Relaxed crystal structures

Al2Si2O7 (C2/c), relaxed in r2SCAN0:
{"group": "C2/c", "cell": {"a": 6.871, "b": 7.61, "c": 9.353, "beta": 111.45}, "sites": [["Al", "8f", 0.1754, 0.0743, 0.4783], ["Si", "8f", 0.2387, 0.2536, 0.7951], ["O", "4e", 0, 0.6821, 0.25], ["O", "8f", 0.1077, 0.0901, 0.1054], ["O", "8f", 0.2152, 0.4207, 0.1063], ["O", "8f", 0.2194, 0.2684, 0.3661]]}

HfSi2O6 (C2/c), relaxed in r2SCAN:
{"group": "C2/c", "cell": {"a": 9.849, "b": 9.137, "c": 5.371, "beta": 109.33}, "sites": [["Hf", "4e", 0, 0.115, 0.25], ["Si", "8f", 0.2007, 0.4198, 0.2427], ["O", "8f", 0.1218, 0.0649, 0.6413], ["O", "8f", 0.1443, 0.2534, 0.212], ["O", "8f", 0.1441, 0.4996, 0.9589]]}
